Relaxed structures from a DFT study of interstitial O near the interface of amorphous HfO2 on amorphous InGaZnO4

They can include metastable forms and reference structures, such as a clean host or a free molecule. Learned potentials proposed many of the starting structures, and made any amorphous part.

A periodic cell (Ga20Hf40In20O161Zn20), relaxed in r2SCAN:
261
Lattice="11 0 0 0 11 0 0 0 26.3517" pbc="T T T"
O 7.873 1.05 0.058
O 6.053 8.4 0.108
In 1.726 9.32 0.231
O 4.38 5.71 0.437
O 5.186 0.087 0.469
Ga 0.874 4.343 0.719
O 3.437 8.269 0.672
In 9.531 2.165 0.886
O 10.386 5.607 0.893
Zn 5.238 2.027 0.991
O 0.21 7.971 1.123
O 7.63 9.782 1.536
Zn 6.983 7.5 1.59
O 7.186 5.428 1.691
In 4.847 9.566 1.821
O 0.747 10.303 1.85
In 1.887 1.049 1.902
In 9.699 9.565 1.858
O 0.762 2.85 1.99
O 1.849 5.37 1.992
Zn 7.264 0.598 2.071
O 3.664 2.158 2.197
Ga 9 5.518 2.238
In 3.644 6.603 2.206
O 8.786 7.461 2.314
O 6.623 2.424 2.355
Ga 0.656 6.776 2.473
O 9.233 3.671 2.643
O 9.255 0.872 2.652
O 5.366 7.748 2.787
O 3.206 10.448 2.828
Zn 2.957 3.779 2.9
Zn 6.196 4.212 2.901
O 1.989 7.83 3.14
O 5.851 10.859 3.415
O 4.515 4.886 3.471
O 10.467 5.938 3.647
Ga 1.621 9.622 3.578
Zn 4.233 0.939 3.708
Zn 8.154 2.452 3.834
In 0.11 3.853 3.797
O 10.336 9.303 3.925
O 1.233 0.625 4.097
O 7.678 5.987 4.542
In 9.13 7.612 4.522
In 10.198 0.387 4.592
O 2.004 4 4.593
In 5.804 7.173 4.753
Ga 6.835 10.381 4.865
O 6.79 3.273 5.024
O 3.691 6.822 4.964
O 7.293 8.653 5.001
O 8.172 0.679 5.234
O 10.21 2.637 5.202
O 3.754 1.732 5.393
O 2.082 9.445 5.441
In 3.657 4.804 5.564
Ga 7.282 4.806 5.904
Zn 5.449 2.168 6.044
In 2.03 0.633 6.091
Ga 3.012 8.018 6.131
O 5.648 5.59 6.324
O 5.984 0.091 6.364
O 9.926 7.532 6.473
O 10.966 10.742 6.493
O 4.761 8.476 6.742
Zn 0.407 8.802 6.77
Ga 10.643 3.064 6.95
Ga 7.759 1.004 7.084
O 0.092 4.782 7.401
O 8.356 4.89 7.401
O 1.83 7.43 7.394
Ga 4.874 10.146 7.498
O 1.017 1.931 7.612
O 3.293 4.457 7.59
Ga 9.775 6.106 7.579
O 6.482 2.285 7.689
Zn 5.563 6.954 7.729
O 3.145 10.748 7.723
O 9.203 2.17 7.765
Zn 1.756 5.606 8.088
O 8.443 10.611 8.086
In 10.408 0.394 8.426
O 7.211 7.251 8.673
O 0.624 9.557 8.842
In 7.823 3.484 8.979
O 5.706 10.425 9.105
Zn 2.032 2.265 9.183
In 7.574 9.171 9.247
Zn 5.544 1.445 9.334
Ga 4.222 4.517 9.26
O 4.519 6.424 9.257
O 10.289 6.704 9.307
Ga 2.391 10.023 9.277
O 3.958 2.654 9.611
O 6.087 4.436 10.012
O 3.641 8.883 9.99
O 2.382 5.403 10.079
Ga 10.914 8.356 10.073
O 2.233 0.479 10.338
O 7.2 1.933 10.27
O 10.178 0.916 10.391
O 9.204 3.956 10.479
Ga 3.146 7.12 10.53
In 6.346 6.531 10.551
O 9.277 9.038 10.585
Ga 9.671 5.701 10.745
O 1.359 2.786 10.947
O 1.401 7.912 11.082
O 6.515 8.694 11.059
Ga 4.956 9.71 11.087
O 5.152 0.61 11.221
In 8.405 0.66 11.341
Zn 0.703 0.593 11.599
In 3.367 1.925 11.638
Ga 1.682 4.455 11.627
O 8.206 6.399 11.595
Zn 6.535 3.085 11.841
O 0.016 5.276 11.92
O 4.539 6.768 11.866
O 3.446 4.001 12.165
In 9.874 3.255 12.427
O 5.36 1.428 12.476
In 8.575 8.429 12.531
O 0.23 9.927 12.546
O 4.29 9.466 12.79
O 8.025 2.179 12.868
Ga 4.456 5.275 12.908
Ga 1.033 8.322 12.972
O 8.007 10.485 12.955
O 10.75 1.542 13.166
O 6.158 4.519 13.153
O 2.531 0.979 13.281
O 10.37 7.488 13.384
O 2.003 6.696 13.456
Zn 5.533 8.278 13.541
O 1.112 3.894 13.6
Zn 7.751 5.752 13.673
O 7.214 7.588 13.815
Zn 10.211 10.716 13.924
O 9.377 4.608 13.979
Hf 0.208 5.725 14.141
Zn 3.27 10.342 14.142
Hf 7.326 0.988 14.544
Hf 1.362 2.1 14.476
O 4.256 5.557 14.736
O 1.844 8.874 14.723
O 5.606 2.289 15.088
Hf 2.971 7.155 15.277
O 4.693 8.248 15.338
O 8.872 10.889 15.322
Hf 5.659 4.262 15.41
O 0.588 0.303 15.499
O 8.339 2.359 15.693
O 7.334 5.216 15.675
O 6.033 10.844 15.71
O 2.817 2.608 15.844
O 1.633 5.668 15.83
O 0 2.774 15.92
O 10.177 6.007 15.921
O 3.286 10.764 16.044
Hf 9.164 4.252 16.185
Hf 9.899 1.139 16.535
Hf 4.493 1.272 16.522
Hf 1.281 9.754 16.705
Hf 5.836 9.06 16.792
O 7.503 8.046 16.92
O 2.381 7.872 17.137
O 10.786 8.263 17.122
O 5.364 4.301 17.345
Hf 0.576 6.414 17.443
Hf 1.74 3.351 17.489
O 10.872 4.336 17.646
O 10.436 10.608 17.798
O 5.078 7.421 17.913
O 5.828 1.478 18.035
O 8.293 4.613 17.96
Hf 6.734 6.111 18.141
Hf 9.024 8.753 18.133
O 9.302 1.984 18.283
O 3.45 2.287 18.262
O 2.216 10.279 18.349
O 5.069 9.941 18.52
O 7.923 10.398 18.538
O 2.098 5.144 18.553
O 1.006 2 18.693
Hf 3.522 8.507 19.008
Hf 5.2 3.223 19.149
O 8.107 7.183 19.196
Hf 9.81 3.778 19.294
O 10.574 6.13 19.316
Hf 9.658 0.425 19.628
Hf 6.294 0.262 19.742
Hf 2.54 0.848 19.685
O 5.83 5.3 19.7
O 1.649 7.775 19.688
O 9.966 8.951 19.965
O 6.824 2.503 20.162
O 4.54 1.276 20.374
Hf 1.373 5.766 20.372
O 8.623 4.778 20.541
O 0.494 0.174 20.611
O 2.977 9.928 20.612
O 0.405 4.041 20.73
O 4.251 7.602 20.653
O 9.673 2.205 20.751
O 4.148 3.834 20.786
O 8.098 0.166 20.908
Hf 9.248 6.687 20.91
Hf 0.779 9.126 21.038
O 2.255 1.998 21.39
O 5.972 9.926 21.441
Hf 4.668 5.724 21.581
Hf 7.522 3.538 21.732
O 0.15 7.026 21.75
Hf 0.362 2.241 21.866
O 7.894 7.827 21.854
O 2.542 5.933 21.983
Hf 4.17 9.223 22.248
Hf 4.111 2.335 22.317
O 6.507 5.204 22.282
Hf 7.888 9.778 22.385
O 2.069 8.688 22.602
O 10.063 9.55 22.567
O 4.016 0.222 22.838
O 6.149 2.417 22.875
O 8.952 5.649 22.866
O 5.081 7.386 23.087
O 4.144 4.289 23.208
O 8.702 2.898 23.253
O 0.596 0.815 23.449
Hf 1.524 6.961 23.448
O 0.394 3.396 23.519
Hf 7.244 6.724 23.559
O 8.506 0.119 24.006
O 7.251 8.763 24.114
O 3.253 2.12 24.295
Hf 9.684 4.42 24.343
Hf 10.389 10.417 24.368
O 3.953 9.264 24.511
O 6.112 0.304 24.565
Hf 7.303 1.99 24.573
O 0.089 6.02 24.601
O 2.946 6.338 24.702
Hf 4.116 0.24 24.864
O 5.887 5.836 24.883
O 0.604 8.629 24.885
Hf 1.192 2.065 24.997
Hf 3.997 4.346 25.174
O 8.48 6.35 25.27
Hf 4.575 7.416 25.314
O 8.234 3.6 25.613
O 5.565 3.063 25.724
Hf 7.263 10.023 25.788
O 10.785 0.809 25.919
O 10.74 3.349 25.927
Hf 10.151 7.273 25.868
O 9.294 9.253 25.907
O 2.256 3.688 26.009
O 2.375 0.386 26.112
Zn 6.852 4.831 26.241

A periodic cell (Ga20Hf40In20O161Zn20), relaxed in r2SCAN:
261
Lattice="11 0 0 0 11 0 0 0 26.3517" pbc="T T T"
O 7.867 1.049 0.057
O 6.051 8.402 0.112
In 1.726 9.318 0.232
O 4.38 5.713 0.443
O 5.182 0.09 0.46
Ga 0.878 4.349 0.714
O 3.437 8.269 0.674
In 9.524 2.179 0.881
O 10.386 5.611 0.897
Zn 5.239 2.029 0.991
O 0.209 7.976 1.119
O 7.629 9.786 1.537
Zn 6.983 7.513 1.602
O 7.184 5.439 1.696
In 4.842 9.572 1.817
O 0.745 10.306 1.846
In 1.884 1.054 1.898
In 9.698 9.575 1.858
O 0.76 2.855 1.981
O 1.847 5.374 1.989
Zn 7.271 0.608 2.063
O 3.662 2.162 2.187
Ga 8.997 5.527 2.241
In 3.644 6.606 2.218
O 6.628 2.434 2.348
O 8.791 7.47 2.309
Ga 0.652 6.778 2.468
O 9.26 0.875 2.642
O 9.23 3.677 2.637
O 5.364 7.759 2.791
O 3.204 10.458 2.823
Zn 2.951 3.779 2.895
Zn 6.192 4.217 2.898
O 1.984 7.837 3.13
O 5.848 10.872 3.389
O 4.509 4.881 3.465
O 10.464 5.945 3.647
Ga 1.618 9.628 3.567
Zn 4.234 0.95 3.705
Zn 8.157 2.462 3.84
In 0.106 3.858 3.783
O 10.338 9.31 3.926
O 1.229 0.643 4.087
O 7.674 6.003 4.533
In 9.133 7.619 4.522
In 10.202 0.394 4.591
O 1.994 4.002 4.585
In 5.796 7.2 4.762
Ga 6.846 10.394 4.828
O 3.676 6.823 4.934
O 6.783 3.281 5.022
O 7.301 8.668 4.985
O 8.18 0.689 5.221
O 10.186 2.656 5.187
O 3.749 1.754 5.383
O 2.083 9.459 5.42
In 3.65 4.811 5.549
Ga 7.272 4.82 5.885
In 2.034 0.64 6.077
Zn 5.445 2.169 6.053
Ga 2.999 8.021 6.101
O 5.978 0.102 6.309
O 5.645 5.608 6.317
O 9.914 7.543 6.484
O 10.977 10.761 6.497
O 4.765 8.464 6.693
Zn 0.392 8.822 6.773
Ga 10.629 3.085 6.928
Ga 7.757 0.984 7.075
O 0.072 4.795 7.42
O 8.347 4.897 7.387
O 1.821 7.466 7.381
Ga 4.887 10.139 7.444
O 1.001 1.953 7.577
O 3.275 4.54 7.572
Ga 9.755 6.122 7.592
O 6.484 2.252 7.691
Zn 5.568 6.967 7.726
O 3.157 10.735 7.691
O 9.205 2.18 7.763
Zn 1.733 5.65 8.088
O 8.482 10.606 8.061
In 10.417 0.415 8.446
O 7.224 7.262 8.668
O 0.604 9.552 8.841
In 7.812 3.474 8.924
O 5.776 10.39 9.005
Zn 2.022 2.315 9.118
In 7.585 9.187 9.238
Ga 2.389 10.018 9.241
Ga 4.206 4.557 9.253
O 4.532 6.453 9.267
O 10.273 6.688 9.335
Zn 5.539 1.377 9.384
O 3.956 2.689 9.456
O 6.118 4.48 10.002
O 3.642 8.916 9.993
O 2.37 5.45 10.072
Ga 10.913 8.349 10.081
O 2.142 0.496 10.254
O 7.19 1.957 10.275
O 10.113 0.946 10.421
In 6.354 6.599 10.546
Ga 3.162 7.157 10.542
O 9.041 3.97 10.583
O 9.282 9.046 10.596
Ga 9.652 5.694 10.781
O 1.411 2.778 10.934
O 1.401 7.921 11.098
O 6.51 8.777 11.068
Ga 4.939 9.84 11.08
O 5.036 0.668 11.217
In 8.323 0.642 11.364
In 3.427 1.915 11.445
Zn 0.659 0.559 11.566
Ga 1.729 4.446 11.625
O 8.202 6.438 11.616
Zn 6.769 3.339 11.697
O 0.015 5.2 11.91
O 4.57 6.786 11.88
O 3.554 4.022 11.992
In 9.876 3.213 12.44
In 8.617 8.45 12.556
O 0.205 9.905 12.573
O 4.31 9.431 12.779
O 7.929 2.162 12.888
Ga 4.492 5.257 12.877
Ga 1.039 8.306 12.987
O 8.076 10.501 13.034
O 6.205 4.536 13.139
O 10.789 1.553 13.199
O 2.289 0.516 13.261
O 10.393 7.434 13.367
O 3.325 1.588 13.535
O 2.025 6.67 13.456
Zn 5.562 8.223 13.456
O 1.224 3.882 13.573
Zn 7.793 5.781 13.693
O 7.253 7.613 13.847
O 9.405 4.581 13.982
Zn 10.266 10.733 13.976
Hf 0.246 5.678 14.132
Zn 3.405 10.094 14.283
Hf 1.471 2.079 14.471
Hf 7.428 0.976 14.634
O 4.267 5.517 14.707
O 1.816 8.802 14.77
O 5.699 2.28 15.096
Hf 2.979 7.094 15.29
O 4.672 8.253 15.291
Hf 5.687 4.249 15.402
O 8.967 10.895 15.414
O 0.659 0.298 15.548
O 8.458 2.367 15.719
O 7.358 5.214 15.664
O 6.079 10.833 15.712
O 1.652 5.618 15.849
O 2.874 2.633 15.904
O 0.142 2.789 15.912
O 10.21 6.009 15.904
O 3.345 10.74 16.083
Hf 9.182 4.277 16.197
Hf 4.514 1.287 16.512
Hf 10.018 1.173 16.589
Hf 1.269 9.716 16.737
Hf 5.818 9.049 16.774
O 7.496 8.066 16.927
O 10.78 8.248 17.149
O 2.38 7.836 17.151
O 5.385 4.285 17.335
Hf 1.751 3.35 17.491
Hf 0.585 6.4 17.456
O 10.861 4.326 17.652
O 10.454 10.596 17.839
O 5.062 7.396 17.879
O 5.825 1.463 18.036
O 8.291 4.627 17.962
Hf 9.018 8.759 18.148
Hf 6.725 6.109 18.154
O 9.316 1.992 18.308
O 3.454 2.286 18.295
O 2.229 10.246 18.361
O 5.095 9.904 18.533
O 1.006 1.945 18.638
O 2.094 5.149 18.566
O 7.941 10.409 18.576
Hf 3.525 8.49 19.013
Hf 5.201 3.214 19.154
O 8.095 7.186 19.199
Hf 9.803 3.797 19.313
O 10.571 6.115 19.323
Hf 9.643 0.437 19.648
Hf 2.542 0.837 19.68
O 5.82 5.296 19.702
O 1.646 7.767 19.697
Hf 6.29 0.245 19.756
O 9.959 8.9 19.989
O 6.83 2.5 20.157
O 4.547 1.264 20.381
Hf 1.372 5.764 20.386
O 0.483 0.167 20.618
O 8.613 4.793 20.552
O 2.981 9.92 20.617
O 0.417 4.023 20.717
O 4.252 7.588 20.654
O 9.662 2.218 20.774
O 4.153 3.825 20.794
O 8.091 0.175 20.936
Hf 9.247 6.708 20.915
Hf 0.776 9.12 21.045
O 2.254 1.99 21.378
O 5.97 9.917 21.447
Hf 4.666 5.715 21.593
Hf 7.522 3.529 21.734
O 0.153 7.017 21.759
Hf 0.364 2.233 21.871
O 7.88 7.828 21.86
O 2.542 5.927 21.994
Hf 4.11 2.326 22.319
O 6.507 5.196 22.287
Hf 4.167 9.218 22.254
Hf 7.883 9.777 22.401
O 2.067 8.684 22.606
O 10.058 9.545 22.574
O 4.013 0.215 22.838
O 6.145 2.411 22.87
O 8.956 5.66 22.873
O 5.079 7.38 23.092
O 4.144 4.284 23.214
O 8.689 2.905 23.269
O 0.598 0.812 23.451
O 0.39 3.396 23.515
Hf 1.524 6.958 23.458
Hf 7.242 6.719 23.561
O 8.505 0.115 24.015
O 7.248 8.756 24.123
O 3.248 2.112 24.291
Hf 9.68 4.423 24.35
Hf 10.387 10.418 24.374
O 3.949 9.26 24.513
O 6.111 0.299 24.558
Hf 7.289 1.995 24.583
O 0.089 6.019 24.61
O 2.947 6.336 24.709
Hf 4.112 0.237 24.865
O 5.885 5.831 24.887
O 0.603 8.627 24.885
Hf 1.192 2.066 24.998
Hf 4.003 4.349 25.18
O 8.476 6.338 25.278
Hf 4.575 7.415 25.322
O 8.239 3.596 25.634
O 5.568 3.055 25.716
Hf 7.261 10.024 25.79
O 10.78 0.816 25.918
O 10.745 3.356 25.922
Hf 10.146 7.275 25.872
O 9.293 9.253 25.908
O 2.261 3.687 26.008
O 2.37 0.385 26.109
Zn 6.868 4.847 26.244

A periodic cell (Ga20Hf40In20O161Zn20), relaxed in r2SCAN:
261
Lattice="11 0 0 0 11 0 0 0 26.3517" pbc="T T T"
O 7.908 1.026 0.064
O 6.084 8.372 0.103
In 1.748 9.286 0.264
O 5.205 0.072 0.476
O 4.41 5.696 0.452
Ga 0.878 4.329 0.734
O 3.47 8.248 0.691
In 9.56 2.143 0.912
O 10.371 5.572 0.882
Zn 5.259 2.011 1.023
O 0.225 7.941 1.131
O 7.636 9.765 1.534
Zn 6.998 7.489 1.607
O 7.2 5.412 1.696
In 4.865 9.559 1.838
In 1.896 1.034 1.916
In 9.71 9.561 1.867
O 0.762 10.283 1.856
O 0.765 2.839 2.001
O 1.856 5.37 1.986
Zn 7.293 0.591 2.067
O 3.672 2.144 2.2
Ga 9.011 5.499 2.249
In 3.661 6.588 2.24
O 8.807 7.448 2.303
O 6.652 2.415 2.373
Ga 0.674 6.768 2.495
O 9.288 0.821 2.634
O 9.236 3.646 2.664
O 5.387 7.742 2.794
O 3.217 10.44 2.838
Zn 2.956 3.759 2.906
Zn 6.209 4.205 2.921
O 2.002 7.832 3.141
O 5.858 10.863 3.39
O 4.514 4.864 3.461
O 10.471 5.924 3.646
Ga 1.624 9.621 3.588
Zn 4.24 0.931 3.726
In 0.111 3.839 3.814
Zn 8.146 2.457 3.882
O 10.351 9.294 3.929
O 1.237 0.635 4.091
O 7.677 6.002 4.547
In 9.137 7.611 4.522
In 10.201 0.387 4.592
O 2.003 4.013 4.587
In 5.809 7.214 4.777
Ga 6.854 10.405 4.839
O 3.689 6.819 4.923
O 6.762 3.297 5.039
O 7.316 8.68 4.981
O 8.173 0.717 5.217
O 10.198 2.639 5.216
O 3.736 1.76 5.384
O 2.08 9.451 5.438
In 3.663 4.809 5.554
Ga 7.268 4.828 5.912
In 2.022 0.659 6.098
Zn 5.42 2.187 6.077
Ga 3.002 8.008 6.098
O 5.963 0.126 6.297
O 5.639 5.621 6.322
O 9.925 7.534 6.471
O 10.979 10.756 6.475
O 4.764 8.483 6.671
Zn 0.407 8.806 6.771
Ga 10.611 3.073 6.971
Ga 7.725 1.009 7.091
O 0.067 4.792 7.408
O 8.329 4.901 7.416
O 1.832 7.426 7.37
Ga 4.875 10.156 7.439
O 0.992 1.95 7.627
O 3.284 4.488 7.571
Ga 9.749 6.117 7.585
O 6.441 2.269 7.724
Zn 5.545 6.988 7.725
O 3.15 10.761 7.704
O 9.161 2.189 7.774
O 8.457 10.597 8.021
Zn 1.74 5.609 8.071
In 10.396 0.399 8.401
O 7.195 7.275 8.665
O 0.608 9.554 8.805
In 7.763 3.492 8.991
O 5.772 10.408 8.986
Zn 1.999 2.288 9.221
O 4.48 6.457 9.232
In 7.544 9.206 9.236
Ga 4.192 4.545 9.258
O 10.262 6.72 9.306
Ga 2.375 10.052 9.259
Zn 5.453 1.394 9.412
O 3.9 2.72 9.624
O 6.058 4.491 10.047
O 3.618 8.917 9.981
O 2.372 5.416 10.097
Ga 10.886 8.38 10.052
O 2.131 0.505 10.299
O 10.127 0.934 10.348
O 7.107 1.981 10.325
O 9.143 3.984 10.502
In 6.303 6.6 10.529
Ga 3.116 7.16 10.508
O 9.252 9.064 10.569
Ga 9.638 5.723 10.741
O 1.31 2.796 10.989
O 1.369 7.936 11.06
O 6.446 8.744 11.06
Ga 4.887 9.811 11.108
O 4.933 0.625 11.165
In 8.383 0.716 11.328
Zn 0.65 0.642 11.568
Ga 1.661 4.462 11.625
O 8.174 6.453 11.58
In 3.393 1.873 11.689
O 4.504 6.783 11.846
Zn 6.562 3.157 11.852
O 10.991 5.309 11.922
O 3.393 3.974 12.262
In 9.884 3.305 12.453
In 8.547 8.491 12.512
O 0.202 9.955 12.526
O 4.205 9.461 12.817
O 8.038 2.235 12.853
Ga 4.392 5.315 12.891
Ga 1.021 8.367 12.946
O 7.889 10.516 12.894
O 10.707 1.532 13.112
O 6.13 4.559 13.182
O 2.48 1.06 13.367
O 5.398 1.659 13.408
O 1.989 6.763 13.436
O 10.342 7.543 13.385
Zn 5.526 8.351 13.528
Zn 7.733 5.831 13.566
O 0.989 3.933 13.652
O 7.195 7.632 13.82
Zn 10.231 10.732 13.938
O 9.26 4.7 13.976
Hf 0.195 5.8 14.143
Zn 3.271 10.434 14.176
Hf 7.244 0.967 14.456
Hf 1.229 2.123 14.531
O 4.261 5.65 14.734
O 1.828 8.952 14.738
O 5.34 2.296 14.752
O 8.792 10.858 15.248
Hf 5.617 4.311 15.316
Hf 2.982 7.283 15.257
O 4.72 8.356 15.359
O 0.487 0.342 15.529
O 8.025 2.368 15.723
O 10.577 2.724 15.697
O 5.962 10.954 15.743
O 1.648 5.808 15.777
O 7.168 5.308 15.932
O 10.177 5.984 15.943
O 2.56 2.612 15.978
Hf 9.158 4.213 16.113
O 3.218 10.872 16.103
Hf 9.709 1.107 16.518
Hf 4.487 1.356 16.575
Hf 1.309 9.832 16.733
Hf 5.888 9.11 16.819
O 7.605 8.15 16.885
O 4.968 3.537 16.974
O 10.853 8.269 17.121
O 2.451 7.916 17.157
Hf 0.627 6.407 17.423
O 0.066 4.248 17.551
Hf 1.925 3.369 17.736
O 10.464 10.64 17.787
O 8.517 4.65 17.935
O 5.209 7.422 17.861
Hf 6.995 6.199 17.962
O 5.857 1.352 18.078
Hf 9.123 8.822 18.12
O 9.313 1.987 18.296
O 3.45 2.096 18.39
O 2.212 10.27 18.42
O 7.979 10.449 18.526
O 2.221 5.226 18.605
O 5.106 9.877 18.588
O 0.997 2.084 18.906
Hf 3.583 8.45 19.011
Hf 5.292 3.122 19.116
O 5.976 5.016 19.114
Hf 9.964 3.747 19.242
O 8.246 7.219 19.168
O 10.642 6.068 19.293
Hf 9.723 0.433 19.659
O 1.667 7.793 19.714
Hf 6.345 0.213 19.795
Hf 2.578 0.781 19.79
O 10.031 9.071 19.951
O 6.889 2.418 20.188
Hf 1.42 5.818 20.404
O 4.606 1.228 20.463
O 8.691 4.713 20.479
O 4.257 7.441 20.623
O 3.061 9.869 20.648
O 0.564 0.181 20.685
O 9.723 2.214 20.769
O 4.308 3.851 20.786
O 0.471 4.077 20.77
O 8.161 0.125 20.935
Hf 9.286 6.592 20.898
Hf 0.801 9.125 21.07
O 2.331 2.026 21.453
O 6.024 9.855 21.475
Hf 7.609 3.506 21.712
Hf 4.598 5.691 21.732
O 0.149 7.029 21.75
Hf 0.422 2.262 21.875
O 7.978 7.776 21.851
O 6.528 5.217 22.13
O 2.509 5.891 22.075
Hf 4.184 2.312 22.338
Hf 4.206 9.218 22.293
Hf 7.96 9.726 22.396
O 2.103 8.668 22.629
O 10.12 9.521 22.591
O 8.942 5.543 22.841
O 4.058 0.198 22.867
O 6.208 2.442 22.9
O 5.087 7.354 23.11
O 8.758 2.844 23.265
O 4.154 4.271 23.254
O 0.627 0.808 23.464
O 0.437 3.388 23.545
Hf 7.262 6.681 23.535
Hf 1.52 6.967 23.51
O 8.538 0.074 24.02
O 7.28 8.714 24.105
O 3.303 2.097 24.328
Hf 9.707 4.382 24.36
Hf 10.429 10.405 24.391
O 3.991 9.243 24.532
O 6.144 0.288 24.575
Hf 7.35 1.962 24.58
O 0.078 6.006 24.609
O 2.95 6.338 24.739
Hf 4.146 0.222 24.903
O 5.904 5.791 24.863
O 0.625 8.604 24.911
Hf 1.225 2.041 25.013
Hf 4.02 4.316 25.23
O 8.489 6.322 25.237
Hf 4.604 7.391 25.34
O 8.25 3.58 25.615
O 5.585 3.05 25.761
Hf 7.29 9.994 25.787
O 10.818 0.785 25.935
O 10.76 3.316 25.938
Hf 10.143 7.25 25.89
O 9.314 9.231 25.916
O 2.274 3.669 26.038
O 2.397 0.355 26.126
Zn 6.87 4.81 26.249
